Relaxed structures: Al0.0625Ga0.9375As0.75P0.25/AlAs on GaAs(001)

Each layer is strained to the substrate's lattice, and an alloy is one quasirandom cell.

A superlattice of the two layers (Al26As43Ga22P5), relaxed in r2SCAN:
96
Lattice="7.9917 0 0 0 7.9917 0 0 0 33.681" pbc="T T T"
Ga 3.998 0.001 0.665
Ga 0.04 3.996 0.701
Ga 3.953 3.994 0.698
Al 7.989 7.99 0.66
As 1.997 0.001 2.056
As 5.995 0.001 2.08
P 2 3.994 2.056
As 5.99 3.994 2.08
Ga 2.004 2.043 3.422
Ga 2.001 5.948 3.415
Ga 5.988 2 3.496
Ga 5.99 5.991 3.491
As 0.026 2.005 4.859
As 3.97 2.007 4.881
As 0.027 5.987 4.856
As 3.969 5.985 4.863
Ga 0.058 -0.001 6.261
Ga 0.052 3.996 6.27
Ga 3.946 4.006 6.291
Ga 3.938 7.982 6.277
P 1.99 4.003 7.638
As 6.003 4.006 7.632
P 1.989 7.985 7.638
As 6.003 7.983 7.632
Ga 1.995 2 8.942
Ga 5.998 2.007 9.018
Ga 1.958 5.993 8.972
Ga 6.043 5.987 9.058
As 0.025 2.005 10.389
As 3.973 2.007 10.384
P 0.03 5.987 10.382
As 3.975 5.987 10.381
Al 0.015 7.945 11.73
Ga 0.055 4.043 11.765
Ga 3.941 4 11.806
Ga 3.985 7.99 11.772
As 6.003 4.006 13.142
As 6.007 7.983 13.144
P 1.989 4.007 13.162
As 1.988 7.985 13.166
Ga 1.989 2.047 14.518
Ga 6.004 2.002 14.545
Ga 1.999 5.949 14.535
Ga 5.993 5.992 14.564
As 3.99 2.008 15.942
As 0.008 2.007 15.962
As 0.008 5.986 15.966
As 3.988 5.985 15.965
Al 0.01 0.001 17.364
Al 3.986 0.006 17.356
Al 3.997 3.991 17.375
Al 7.99 3.996 17.381
As 2 0.002 18.788
As 5.991 0.002 18.769
As 1.999 3.994 18.792
As 5.992 3.994 18.792
Al 1.998 1.997 20.206
Al 5.992 1.993 20.2
Al 1.999 5.994 20.203
Al 5.991 5.999 20.197
As 3.997 1.996 21.62
As 7.989 1.996 21.619
As 3.997 5.995 21.619
As 7.989 5.995 21.616
Al 3.995 -0.001 23.036
Al 3.996 3.996 23.034
Al 7.99 3.996 23.033
Al 7.99 7.991 23.035
As 1.996 -0.001 24.451
As 5.993 -0.001 24.452
As 1.997 3.996 24.451
As 5.993 3.996 24.451
Al 1.997 1.997 25.868
Al 5.993 1.997 25.867
Al 1.997 5.995 25.868
Al 5.993 5.994 25.867
As 3.996 1.995 27.283
As 7.99 1.996 27.284
As 3.996 5.996 27.284
As 7.99 5.995 27.284
Al 3.998 0 28.704
Al 0 3.996 28.697
Al 3.994 3.995 28.695
Al 7.987 7.991 28.704
As 1.997 0 30.115
As 5.993 -0.001 30.133
As 1.998 3.995 30.111
As 5.992 3.994 30.109
Al 1.996 1.999 31.529
Al 5.995 2.01 31.539
Al 1.999 5.991 31.526
Al 5.992 5.979 31.537
As 0.004 2.005 32.946
As 3.991 2.007 32.942
As 0.004 5.984 32.944
As 3.991 5.984 32.944
